Relaxed structures from a DFT study of these cases:
- (ethylcyclopentadienyl)(pyrrolyl)ruthenium adsorbed on a full inhibitor layer of bis(dimethylamino)dimethylsilane (bound by SiMe2(NMe2)2 + H* → SiC4H12N* + C2H7N; 0.7 per nm²) on methylated amorphous SiO2 (a model of SiOCH), with 2.8 Si-CH3 and 1.4 OH per nm²
- the reaction O-H* + Ru(EtCp)(NC4H4) → O-Ru(EtCp)* + pyrrole (Ru(EtCp)(NC4H4) = (ethylcyclopentadienyl)(pyrrolyl)ruthenium) at a full inhibitor layer of bis(dimethylamino)dimethylsilane (bound by SiMe2(NMe2)2 + H* → SiC4H12N* + C2H7N; 0.7 per nm²) on methylated amorphous SiO2 (a model of SiOCH), with 2.8 Si-CH3 and 1.4 OH per nm²
- the reaction O-[C4H12NSi]* + Ru(EtCp)(NC4H4) → O-Ru(NC4H4)* + [C4H12NSi]EtCp (Ru(EtCp)(NC4H4) = (ethylcyclopentadienyl)(pyrrolyl)ruthenium) at a full inhibitor layer of bis(dimethylamino)dimethylsilane (bound by SiMe2(NMe2)2 + H* → SiC4H12N* + C2H7N; 0.7 per nm²) on methylated amorphous SiO2 (a model of SiOCH), with 2.8 Si-CH3 and 1.4 OH per nm²

They can include metastable forms and reference structures, such as a clean host or a free molecule. Learned potentials proposed many of the starting structures, and made any amorphous part.

A slab (C19H44N2O56RuSi30), relaxed in r2SCAN+rVV10 with the first 34 atoms held:
152
Lattice="12.0481 0 0 -0.1842 12.0409 0 0 0 27.5" pbc="T T F"
H 6.495 8.504 6
H 1.397 2.37 6.221
H 5.891 4.253 6.189
H 11.44 11.547 6.235
O 0.269 11.591 6.618
O 0.771 2.226 6.933
O 8.161 3.645 7.092
H 10.633 4.226 7.212
Si 6.606 3.958 7.436
Si 6.571 8.685 7.449
Si 0.771 0.764 7.654
O 7.192 10.182 7.743
H 2.94 4.14 7.884
Si 9.444 3.98 8.027
O 5.941 2.668 8.148
O 7.549 7.546 8.092
O 5.076 8.57 8.086
O 2.237 0.405 8.21
O 6.488 5.182 8.481
O 9.145 0.083 8.704
O 11.695 0.874 8.784
O 9.067 5.368 8.81
O 3.884 10.753 8.875
O 9.703 2.679 8.951
Si 7.654 6.183 8.968
Si 7.948 10.878 9
Si 3.326 0.06 9.347
Si 10.2 1.178 9.301
Si 4.285 9.267 9.312
O 8.806 9.659 9.647
O 2.968 8.441 9.835
O 6.863 11.426 10.101
O 5.329 9.28 10.562
O 2.308 11.819 10.685
Si 3.018 4.297 9.329
O 3.025 5.893 9.459
O 4.474 1.162 9.662
Si 5.368 2.513 9.669
O 4.384 3.742 9.991
O 1.803 3.602 10.151
O 7.302 6.465 10.514
Si 2.857 7.02 10.573
O 6.538 2.625 10.807
O 10.326 1.087 10.904
Si 9.198 9.482 11.215
O 1.413 6.783 11.274
O 11.729 3.257 11.544
O 10.673 10.033 11.493
O 4.14 7.029 11.579
Si 1.3 3.313 11.665
O 9.019 7.966 11.716
Si 7.089 11.469 11.716
Si 10.465 2.333 11.929
O 9.04 3.156 11.869
Si 7.676 7.088 11.95
Si 4.974 8.397 11.917
Si 7.578 2.413 12.036
Si 2 0.289 12.132
O 7.935 0.847 12.061
O 8.166 10.347 12.098
O 1.967 1.924 12.211
O 0.31 11.83 12.343
O 6.413 7.964 12.517
O 1.689 4.57 12.645
Si 1.16 6.119 12.737
O 5.858 11.279 12.746
Si 11.42 10.611 12.802
O 3.985 9.242 12.872
O 8.002 5.954 13.025
O 11.695 6.137 13.322
O 0.251 9.357 13.317
O 2.728 11.602 13.256
O 10.756 1.821 13.421
O 7.066 2.761 13.535
O 1.931 7.17 13.727
H 9.211 3.892 13.754
O 10.392 11.251 13.898
Si 3.352 10.271 13.954
Si 1.124 8.464 14.35
Si 5.952 11.262 14.412
Si 10.31 0.711 14.513
O 9.155 4.283 14.635
Si 8.495 5.78 14.571
H 7.039 9.127 14.716
H 8.261 10.391 14.729
O 8.758 1.011 14.832
O 6.206 0.743 14.936
Si 7.367 1.875 14.91
H 1.153 2.032 14.916
Si 11.295 6.454 14.908
O 9.714 6.815 14.928
O 2.266 9.479 14.876
O 4.517 10.726 14.95
C 7.256 10.142 15.056
H 2.752 1.406 15.376
H 6.221 5.52 15.429
O 0.072 7.808 15.39
H 11.628 4.09 15.468
C 1.936 2.083 15.673
H 2.334 3.105 15.657
C 7.106 6.085 15.722
H 6.838 7.144 15.705
O 11.187 0.907 15.824
C 11.793 5.041 15.976
H 3.125 6.876 16.038
H 7.226 10.15 16.149
H 0.8 5.121 16.253
C 7.229 2.792 16.492
H 6.351 3.439 16.506
H 3.879 4.352 16.616
H 0.939 10.661 16.623
H 8.11 3.39 16.711
H 7.347 5.829 16.754
H 11.21 5.022 16.899
C 3.724 6.572 16.884
N 1.4 1.763 16.982
Si 0.022 0.751 17.198
C 4.122 5.234 17.189
H 7.103 2.046 17.281
H 3.198 9.19 17.343
H 4.929 9.39 17.372
H 11.442 10.356 17.424
C 0.278 10.999 17.424
H 3.233 1.028 17.768
C 4.262 7.447 17.881
C 4.093 8.933 17.915
C 2.428 1.739 18.008
H 2.877 2.732 18.135
H 0.199 6.752 18.264
H 10.65 2.364 18.398
C 4.921 5.273 18.374
H 0.804 10.831 18.368
H 0.743 4.062 18.525
C 11.042 1.368 18.618
H 10.195 0.701 18.802
Ru 2.935 5.994 18.829
C 5.009 6.636 18.797
H 5.381 4.425 18.859
H 2.004 1.449 18.973
C 0.801 6.261 19.014
C 1.077 4.868 19.162
C 4 9.522 19.317
H 3.855 10.602 19.267
H 11.613 1.432 19.547
H 5.539 6.99 19.668
H 3.161 9.081 19.857
H 4.912 9.34 19.891
N 1.397 7.002 20.017
C 1.897 4.76 20.321
H 2.3 3.857 20.751
C 2.071 6.088 20.805
H 2.608 6.412 21.683

A slab (C19H44N2O56RuSi30), relaxed in r2SCAN+rVV10 with the first 34 atoms held:
152
Lattice="12.0481 0 0 -0.1842 12.0409 0 0 0 27.5" pbc="T T F"
H 6.495 8.504 6
H 1.397 2.37 6.221
H 5.891 4.253 6.189
H 11.44 11.547 6.235
O 0.269 11.591 6.618
O 0.771 2.226 6.933
O 8.161 3.645 7.092
H 10.633 4.226 7.212
Si 6.606 3.958 7.436
Si 6.571 8.685 7.449
Si 0.771 0.764 7.654
O 7.192 10.182 7.743
H 2.94 4.14 7.884
Si 9.444 3.98 8.027
O 5.941 2.668 8.148
O 7.549 7.546 8.092
O 5.076 8.57 8.086
O 2.237 0.405 8.21
O 6.488 5.182 8.481
O 9.145 0.083 8.704
O 11.695 0.874 8.784
O 9.067 5.368 8.81
O 3.884 10.753 8.875
O 9.703 2.679 8.951
Si 7.654 6.183 8.968
Si 7.948 10.878 9
Si 3.326 0.06 9.347
Si 10.2 1.178 9.301
Si 4.285 9.267 9.312
O 8.806 9.659 9.647
O 2.968 8.441 9.835
O 6.863 11.426 10.101
O 5.329 9.28 10.562
O 2.308 11.819 10.685
Si 3.019 4.299 9.33
O 3.018 5.894 9.467
O 4.472 1.164 9.661
Si 5.367 2.513 9.67
O 4.386 3.745 9.99
O 1.805 3.602 10.149
O 7.305 6.463 10.516
Si 2.85 7.024 10.579
O 6.532 2.619 10.814
O 10.323 1.087 10.902
Si 9.199 9.48 11.214
O 1.405 6.793 11.282
O 11.726 3.265 11.527
O 10.674 10.034 11.483
O 4.132 7.034 11.586
Si 1.296 3.319 11.663
O 9.02 7.966 11.718
Si 7.093 11.467 11.715
Si 10.462 2.343 11.914
O 9.035 3.162 11.851
Si 4.971 8.4 11.919
Si 7.581 2.41 12.036
Si 7.677 7.086 11.952
Si 2.001 0.3 12.129
O 7.939 0.844 12.065
O 8.168 10.344 12.098
O 1.968 1.934 12.212
O 0.307 11.847 12.325
O 6.41 7.96 12.517
O 1.68 4.578 12.642
Si 1.148 6.124 12.744
O 5.862 11.271 12.747
Si 11.428 10.622 12.784
O 3.981 9.251 12.871
O 8.008 5.955 13.031
O 11.688 6.136 13.343
O 0.283 9.378 13.282
O 2.728 11.617 13.259
O 10.747 1.838 13.404
O 7.086 2.75 13.543
O 1.921 7.175 13.735
H 9.238 3.884 13.763
O 10.399 11.256 13.882
Si 3.351 10.283 13.953
Si 1.128 8.486 14.338
Si 5.965 11.244 14.412
Si 10.344 0.722 14.503
O 9.171 4.279 14.642
Si 8.499 5.771 14.577
H 7.074 9.108 14.664
H 8.273 10.391 14.772
O 6.242 0.721 14.941
O 8.796 1.016 14.868
Si 7.392 1.862 14.916
Si 11.296 6.479 14.928
O 2.267 9.494 14.883
O 9.708 6.81 14.951
O 4.523 10.722 14.951
C 7.26 10.111 15.052
H 6.222 5.482 15.432
O 0.042 7.868 15.365
H 11.539 4.157 15.695
C 7.1 6.061 15.721
H 6.817 7.116 15.69
O 11.294 0.922 15.764
H 3.211 6.53 15.757
C 11.86 5.137 16.047
H 2.736 0.562 16.102
H 0.904 5.154 16.115
H 7.188 10.073 16.142
C 7.22 2.788 16.489
H 6.327 3.415 16.486
H 8.086 3.404 16.713
C 3.761 6.629 16.68
H 4.233 8.817 16.746
H 2.093 2.85 16.841
H 7.345 5.824 16.756
H 1.853 11.208 16.942
H 11.813 10.237 17.01
C 2.372 0.196 17.074
H 11.495 5.286 17.067
C 4.315 7.839 17.197
Si 11.713 0.648 17.344
H 7.098 2.048 17.285
H 10.164 10.653 17.436
H 3.807 4.537 17.484
N 1.312 1.033 17.61
C 4.092 5.574 17.587
H 0.222 7.801 17.736
C 11.212 10.883 17.654
H 3.232 0.182 17.756
C 1.754 2.404 17.789
H 10.666 2.785 18.038
H 0.96 3.035 18.189
H 9.588 1.418 18.288
C 10.626 1.747 18.376
C 4.98 7.526 18.422
H 2.597 2.442 18.492
Ru 2.885 7.045 18.633
C 0.79 7.612 18.633
H 7.05 4.393 18.744
C 4.848 6.121 18.673
H 11.404 10.6 18.69
H 5.497 8.229 19.059
N 0.876 6.338 19.162
H 1.591 9.612 19.256
H 10.899 1.723 19.433
C 1.5 8.552 19.432
H 7.504 5.945 19.451
C 6.917 5.038 19.613
C 5.44 5.375 19.826
H 4.868 4.458 19.99
C 1.649 6.458 20.303
H 7.33 4.521 20.481
C 2.053 7.807 20.512
H 5.331 5.977 20.733
H 1.843 5.599 20.926
H 2.647 8.186 21.329

A slab (C19H44N2O56RuSi30), relaxed in r2SCAN+rVV10 with the first 34 atoms held:
152
Lattice="12.0481 0 0 -0.1842 12.0409 0 0 0 27.5" pbc="T T F"
H 6.495 8.504 6
H 1.397 2.37 6.221
H 5.891 4.253 6.189
H 11.44 11.547 6.235
O 0.269 11.591 6.618
O 0.771 2.226 6.933
O 8.161 3.645 7.092
H 10.633 4.226 7.212
Si 6.606 3.958 7.436
Si 6.571 8.685 7.449
Si 0.771 0.764 7.654
O 7.192 10.182 7.743
H 2.94 4.14 7.884
Si 9.444 3.98 8.027
O 5.941 2.668 8.148
O 7.549 7.546 8.092
O 5.076 8.57 8.086
O 2.237 0.405 8.21
O 6.488 5.182 8.481
O 9.145 0.083 8.704
O 11.695 0.874 8.784
O 9.067 5.368 8.81
O 3.884 10.753 8.875
O 9.703 2.679 8.951
Si 7.654 6.183 8.968
Si 7.948 10.878 9
Si 3.326 0.06 9.347
Si 10.2 1.178 9.301
Si 4.285 9.267 9.312
O 8.806 9.659 9.647
O 2.968 8.441 9.835
O 6.863 11.426 10.101
O 5.329 9.28 10.562
O 2.308 11.819 10.685
Si 3.019 4.298 9.329
O 3.022 5.893 9.462
O 4.473 1.163 9.662
Si 5.367 2.513 9.669
O 4.385 3.744 9.991
O 1.805 3.6 10.15
O 7.303 6.466 10.514
Si 2.853 7.021 10.574
O 6.537 2.626 10.807
O 10.324 1.087 10.903
Si 9.201 9.482 11.215
O 1.407 6.783 11.273
O 11.73 3.26 11.536
O 10.676 10.033 11.492
O 4.134 7.032 11.583
Si 1.301 3.312 11.664
O 9.018 7.968 11.718
Si 7.093 11.469 11.714
Si 10.465 2.337 11.921
O 9.039 3.16 11.862
Si 4.97 8.4 11.919
Si 7.579 2.414 12.034
Si 7.674 7.089 11.951
Si 2.005 0.292 12.134
O 7.935 0.849 12.06
O 8.172 10.351 12.098
O 1.971 1.928 12.215
O 0.312 11.839 12.335
O 6.409 7.963 12.518
O 1.688 4.572 12.643
Si 1.154 6.118 12.736
O 5.863 11.271 12.744
Si 11.427 10.618 12.796
O 3.978 9.246 12.871
O 8.004 5.954 13.025
O 11.695 6.124 13.337
O 0.267 9.369 13.305
O 2.737 11.608 13.257
O 10.753 1.83 13.413
O 7.068 2.76 13.534
H 9.234 3.884 13.743
O 1.921 7.176 13.72
O 10.399 11.254 13.895
Si 3.349 10.275 13.96
Si 1.129 8.478 14.347
Si 5.964 11.25 14.408
Si 10.316 0.718 14.504
O 9.181 4.278 14.624
Si 8.505 5.768 14.566
H 7.053 9.117 14.715
H 8.274 10.384 14.739
O 8.761 1.011 14.828
O 6.211 0.733 14.932
Si 7.369 1.869 14.906
Si 11.297 6.465 14.917
O 9.714 6.812 14.933
O 2.274 9.477 14.888
O 4.531 10.71 14.949
C 7.266 10.132 15.057
H 1.488 2.147 15.334
H 3.132 1.498 15.429
O 0.06 7.835 15.378
H 6.242 5.472 15.455
H 11.594 4.122 15.597
C 7.123 6.052 15.728
H 3.158 6.818 15.659
H 6.838 7.106 15.707
O 11.192 0.939 15.814
C 2.222 1.696 16.006
C 11.813 5.096 16.036
H 7.226 10.138 16.15
H 0.834 5.168 16.259
C 7.217 2.786 16.487
H 6.318 3.403 16.507
N 1.703 0.454 16.562
C 3.744 6.688 16.555
H 8.081 3.41 16.699
H 2.471 2.436 16.786
H 7.387 5.812 16.758
H 3.656 4.478 16.879
H 11.749 10.017 16.877
H 3.443 11.73 16.884
H 11.275 5.159 16.985
H 4.397 8.771 17.037
Si 0.058 0.445 17.087
C 4.02 5.443 17.197
H 7.119 2.039 17.28
C 4.413 7.719 17.282
C 2.496 11.834 17.418
C 11.423 10.771 17.597
H 10.333 10.714 17.665
H 2.156 10.829 17.675
H 0.216 7.502 17.908
H -0.039 2.699 18.057
H 2.881 0.348 18.349
C 4.863 5.693 18.329
C 11.787 1.695 18.429
C 5.106 7.104 18.369
H 4.466 2.898 18.47
Ru 2.98 6.747 18.592
H 11.82 10.499 18.577
C 0.841 7.251 18.75
H 10.744 1.688 18.754
H 6.427 4.391 18.918
H 0.678 5.01 18.978
H 5.712 7.61 19.106
H 0.365 1.519 19.307
C 5.427 4.677 19.27
C 1.092 5.956 19.289
C 4.564 3.43 19.42
H 1.646 9.227 19.457
C 1.592 8.154 19.554
H 3.566 3.701 19.768
H 5.006 2.738 20.138
H 5.57 5.149 20.246
N 1.945 6.018 20.376
C 2.252 7.356 20.531
H 2.887 7.682 21.339

A slab (C8H31NO56Si30), relaxed in r2SCAN+rVV10 with the first 34 atoms held:
126
Lattice="12.0481 0 0 -0.1842 12.0409 0 0 0 27.5" pbc="T T F"
H 6.495 8.504 6
H 1.397 2.37 6.221
H 5.891 4.253 6.189
H 11.44 11.547 6.235
O 0.269 11.591 6.618
O 0.771 2.226 6.933
O 8.161 3.645 7.092
H 10.633 4.226 7.212
Si 6.606 3.958 7.436
Si 6.571 8.685 7.449
Si 0.771 0.764 7.654
O 7.192 10.182 7.743
H 2.94 4.14 7.884
Si 9.444 3.98 8.027
O 5.941 2.668 8.148
O 7.549 7.546 8.092
O 5.076 8.57 8.086
O 2.237 0.405 8.21
O 6.488 5.182 8.481
O 9.145 0.083 8.704
O 11.695 0.874 8.784
O 9.067 5.368 8.81
O 3.884 10.753 8.875
O 9.703 2.679 8.951
Si 7.654 6.183 8.968
Si 7.948 10.878 9
Si 3.326 0.06 9.347
Si 10.2 1.178 9.301
Si 4.285 9.267 9.312
O 8.806 9.659 9.647
O 2.968 8.441 9.835
O 6.863 11.426 10.101
O 5.329 9.28 10.562
O 2.308 11.819 10.685
Si 3.013 4.301 9.33
O 3.008 5.895 9.468
O 4.473 1.164 9.662
Si 5.365 2.516 9.669
O 4.38 3.746 9.989
O 1.797 3.605 10.15
O 7.305 6.468 10.515
Si 2.849 7.024 10.582
O 6.535 2.635 10.808
O 10.325 1.088 10.904
Si 9.208 9.485 11.213
O 1.41 6.789 11.299
O 11.727 3.259 11.546
O 10.685 10.034 11.484
O 4.138 7.03 11.581
Si 1.299 3.315 11.666
O 9.02 7.972 11.72
Si 7.096 11.467 11.713
Si 10.467 2.33 11.931
O 9.04 3.155 11.878
Si 7.673 7.098 11.95
Si 4.966 8.403 11.917
Si 7.575 2.415 12.035
Si 2.015 0.294 12.136
O 7.93 0.85 12.054
O 8.184 10.358 12.097
O 1.974 1.93 12.205
O 0.325 11.834 12.346
O 6.408 7.971 12.518
O 1.688 4.569 12.651
O 5.869 11.26 12.742
Si 1.161 6.117 12.762
Si 11.442 10.607 12.791
O 3.965 9.246 12.861
O 7.996 5.966 13.03
O 0.283 9.35 13.279
O 2.762 11.624 13.255
O 10.765 1.813 13.419
O 11.702 6.12 13.371
O 7.061 2.754 13.537
H 9.214 3.896 13.738
O 1.935 7.166 13.751
O 10.415 11.236 13.896
Si 3.356 10.28 13.956
Si 1.14 8.479 14.345
Si 5.974 11.234 14.406
Si 10.316 0.698 14.505
O 9.169 4.287 14.621
Si 8.497 5.778 14.57
H 7.082 9.111 14.706
H 8.293 10.385 14.719
O 8.757 0.989 14.801
O 6.21 0.718 14.93
Si 7.37 1.852 14.9
H 2.817 2.073 14.892
Si 11.291 6.494 14.941
O 9.701 6.824 14.945
O 2.266 9.501 14.883
O 4.548 10.682 14.944
H 1.097 2.458 15.041
C 7.29 10.127 15.047
H 6.232 5.454 15.431
O 0.059 7.864 15.381
C 1.988 2.166 15.601
C 7.097 6.049 15.726
H 6.805 7.101 15.698
O 11.147 0.912 15.846
H 11.362 4.202 15.833
H 0.839 5.069 16.109
C 11.798 5.162 16.103
H 7.26 10.134 16.14
N 1.771 0.899 16.282
H 2.237 2.983 16.299
H 3.829 0.509 16.365
C 7.246 2.754 16.491
H 6.33 3.344 16.545
H 8.099 3.398 16.682
H 7.356 5.805 16.756
H 0.168 10.184 16.77
C 2.956 0.486 17.022
Si 0.229 0.608 16.999
H 11.486 5.414 17.12
H 7.194 1.997 17.277
H 2.661 11.505 17.385
C -0.082 10.888 17.565
H 3.171 1.143 17.882
H 10.941 10.68 17.882
H 11.939 2.821 18.043
C 11.897 1.786 18.391
H 0.57 10.679 18.415
H 10.901 1.614 18.806
H 0.571 1.679 19.204

A slab (C8H31NO56Si30), relaxed in r2SCAN+rVV10 with the first 34 atoms held:
126
Lattice="12.0481 0 0 -0.1842 12.0409 0 0 0 27.5" pbc="T T F"
H 6.495 8.504 6
H 1.397 2.37 6.221
H 5.891 4.253 6.189
H 11.44 11.547 6.235
O 0.269 11.591 6.618
O 0.771 2.226 6.933
O 8.161 3.645 7.092
H 10.633 4.226 7.212
Si 6.606 3.958 7.436
Si 6.571 8.685 7.449
Si 0.771 0.764 7.654
O 7.192 10.182 7.743
H 2.94 4.14 7.884
Si 9.444 3.98 8.027
O 5.941 2.668 8.148
O 7.549 7.546 8.092
O 5.076 8.57 8.086
O 2.237 0.405 8.21
O 6.488 5.182 8.481
O 9.145 0.083 8.704
O 11.695 0.874 8.784
O 9.067 5.368 8.81
O 3.884 10.753 8.875
O 9.703 2.679 8.951
Si 7.654 6.183 8.968
Si 7.948 10.878 9
Si 3.326 0.06 9.347
Si 10.2 1.178 9.301
Si 4.285 9.267 9.312
O 8.806 9.659 9.647
O 2.968 8.441 9.835
O 6.863 11.426 10.101
O 5.329 9.28 10.562
O 2.308 11.819 10.685
Si 3.018 4.299 9.33
O 3.016 5.894 9.468
O 4.472 1.164 9.662
Si 5.367 2.514 9.67
O 4.386 3.746 9.99
O 1.805 3.602 10.151
O 7.305 6.463 10.517
Si 2.849 7.024 10.58
O 6.531 2.621 10.817
O 10.324 1.087 10.902
Si 9.202 9.481 11.212
O 1.406 6.79 11.288
O 11.725 3.265 11.53
O 10.679 10.03 11.48
O 4.133 7.034 11.585
Si 1.296 3.317 11.664
O 9.02 7.966 11.719
Si 7.094 11.467 11.715
Si 10.463 2.341 11.917
O 9.035 3.161 11.855
Si 4.968 8.402 11.918
Si 7.581 2.41 12.039
Si 7.674 7.091 11.952
Si 2.004 0.297 12.131
O 7.937 0.845 12.067
O 8.174 10.348 12.096
O 1.965 1.931 12.212
O 0.314 11.835 12.333
O 6.408 7.964 12.518
O 1.681 4.575 12.645
O 5.864 11.268 12.745
Si 1.155 6.122 12.751
Si 11.429 10.612 12.786
O 3.977 9.251 12.869
O 8.001 5.963 13.036
O 0.27 9.36 13.289
O 2.738 11.62 13.259
O 10.75 1.832 13.406
O 11.695 6.13 13.358
O 7.091 2.754 13.549
O 1.929 7.174 13.737
H 9.222 3.885 13.765
O 10.396 11.249 13.878
Si 3.355 10.284 13.955
Si 1.133 8.481 14.341
Si 5.968 11.245 14.41
Si 10.346 0.714 14.502
O 9.17 4.287 14.642
Si 8.499 5.778 14.577
H 7.068 9.111 14.711
H 8.278 10.385 14.71
O 6.241 0.723 14.937
O 8.799 1.014 14.869
Si 7.395 1.859 14.919
Si 11.296 6.488 14.936
O 2.263 9.501 14.879
O 9.706 6.819 14.955
C 7.278 10.127 15.047
O 4.531 10.718 14.95
H 6.228 5.469 15.433
O 0.063 7.857 15.383
C 7.097 6.058 15.73
H 6.814 7.112 15.705
O 11.294 0.905 15.765
H 11.444 4.17 15.753
H 2.772 0.725 15.942
H 0.87 5.096 16.098
C 11.827 5.14 16.069
H 7.257 10.14 16.14
C 7.232 2.769 16.504
H 6.311 3.352 16.538
H 8.077 3.419 16.711
H 2.073 2.967 16.837
H 7.353 5.808 16.76
H -0.07 10.222 16.84
H 2.019 11.317 16.791
C 2.478 0.321 16.922
H 11.481 5.337 17.087
Si 11.809 0.6 17.311
H 7.169 2.015 17.293
N 1.39 1.077 17.521
H 10.383 10.532 17.498
H 3.366 0.354 17.565
C 11.437 10.813 17.581
C 1.767 2.456 17.762
H 10.669 2.649 18.116
H 0.942 3.016 18.2
H 9.682 1.214 18.353
C 10.702 1.6 18.421
H 2.614 2.503 18.458
H 11.788 10.51 18.57
H 11.011 1.556 19.467

A slab (C19H44N2O56RuSi30), relaxed in r2SCAN+rVV10 with the first 34 atoms held:
152
Lattice="12.0481 0 0 -0.1842 12.0409 0 0 0 27.5" pbc="T T F"
H 6.495 8.504 6
H 1.397 2.37 6.221
H 5.891 4.253 6.189
H 11.44 11.547 6.235
O 0.269 11.591 6.618
O 0.771 2.226 6.933
O 8.161 3.645 7.092
H 10.633 4.226 7.212
Si 6.606 3.958 7.436
Si 6.571 8.685 7.449
Si 0.771 0.764 7.654
O 7.192 10.182 7.743
H 2.94 4.14 7.884
Si 9.444 3.98 8.027
O 5.941 2.668 8.148
O 7.549 7.546 8.092
O 5.076 8.57 8.086
O 2.237 0.405 8.21
O 6.488 5.182 8.481
O 9.145 0.083 8.704
O 11.695 0.874 8.784
O 9.067 5.368 8.81
O 3.884 10.753 8.875
O 9.703 2.679 8.951
Si 7.654 6.183 8.968
Si 7.948 10.878 9
Si 3.326 0.06 9.347
Si 10.2 1.178 9.301
Si 4.285 9.267 9.312
O 8.806 9.659 9.647
O 2.968 8.441 9.835
O 6.863 11.426 10.101
O 5.329 9.28 10.562
O 2.308 11.819 10.685
Si 3.029 4.288 9.319
O 3.071 5.885 9.441
O 4.476 1.158 9.664
Si 5.369 2.511 9.664
O 4.383 3.734 9.997
O 1.809 3.567 10.11
O 7.319 6.379 10.544
Si 2.868 7.011 10.546
O 6.541 2.647 10.783
O 10.356 1.102 10.903
O 1.401 6.745 11.187
Si 9.186 9.471 11.207
O 11.757 3.276 11.546
O 10.667 9.998 11.507
Si 1.326 3.291 11.633
O 4.123 7.043 11.589
O 9.012 7.942 11.628
O 9.06 3.198 11.742
Si 7.101 11.497 11.731
Si 10.464 2.38 11.902
Si 4.992 8.394 11.924
O 7.944 0.888 12.016
Si 7.622 2.467 11.976
Si 7.708 7.036 11.969
Si 1.968 0.266 12.12
O 8.163 10.35 12.098
O 1.955 1.898 12.207
O 0.285 11.796 12.331
O 6.426 7.926 12.498
O 1.793 4.55 12.575
Si 1.19 6.07 12.646
Si 11.394 10.59 12.817
O 5.92 11.332 12.843
O 4.055 9.245 12.934
O 8.116 6.052 13.171
O 2.675 11.55 13.231
O 11.739 5.986 13.25
O 10.712 1.864 13.406
O 0.17 9.331 13.41
O 7.137 2.853 13.474
O 1.918 7.167 13.613
H 4.928 5.844 13.918
H 10.037 8.33 13.943
O 10.37 11.261 13.89
Si 3.309 10.256 13.966
H 8.423 9.005 14.055
Si 1.085 8.374 14.344
Si 10.254 0.725 14.455
C 9.124 8.334 14.537
Si 5.859 11.433 14.506
O 8.678 0.945 14.716
Si 8.551 6.579 14.698
Si 7.396 1.962 14.835
O 6.11 0.959 14.942
C 4.507 5.725 14.905
Si 11.521 6.059 14.895
O 2.24 9.401 14.865
H 1.368 1.81 15.013
O 4.406 10.86 14.969
O 9.955 5.828 15.168
H 3.024 1.266 15.311
H 4.835 3.563 15.314
O 0.084 7.562 15.349
H 8.072 10.616 15.346
H 0.026 3.764 15.476
H 1.482 4.774 15.55
H 3.888 7.81 15.451
H 9.384 8.755 15.511
H 6.8 9.376 15.461
C 7.019 10.444 15.532
C 4.491 4.529 15.656
C 3.989 6.776 15.734
O 11.074 0.959 15.813
C 2.076 1.527 15.793
C 0.413 4.743 15.768
O 7.454 6.296 15.78
H 8.47 3.691 16.171
C 7.644 2.991 16.326
H 2.257 2.411 16.425
H 11.335 10.014 16.38
N 1.576 0.39 16.551
H 6.775 3.591 16.598
H 6.794 10.762 16.557
Ru 5.677 6.012 16.699
H 0.292 4.84 16.851
Si 11.969 0.315 17.029
C 3.931 4.824 16.953
C 3.564 6.206 16.989
H 3.28 11.644 17.036
H 7.899 2.336 17.163
H 2.845 8.907 17.304
C 11.273 10.588 17.308
C 2.366 11.98 17.533
H 8.599 7.878 17.59
H 3.763 4.109 17.747
H 10.235 10.553 17.656
H 1.704 6.732 17.815
C 2.765 6.873 18.062
H 6.209 8.513 18.113
H 11.887 10.08 18.054
H 1.973 11.14 18.108
H 2.825 0.737 18.244
N 8.006 7.361 18.22
C 6.63 7.529 18.241
C 3.028 8.364 18.232
H 11.876 2.398 18.345
C 11.613 1.354 18.535
H 9.314 5.714 18.508
H 4.058 8.556 18.535
C 8.311 6.095 18.613
H 10.555 1.321 18.805
C 6.07 6.381 18.849
C 7.164 5.465 19.03
H 2.92 6.347 19.009
H 2.372 8.781 18.998
H 0.14 1.017 19.401
H 7.102 4.472 19.445
H 5.13 6.34 19.377
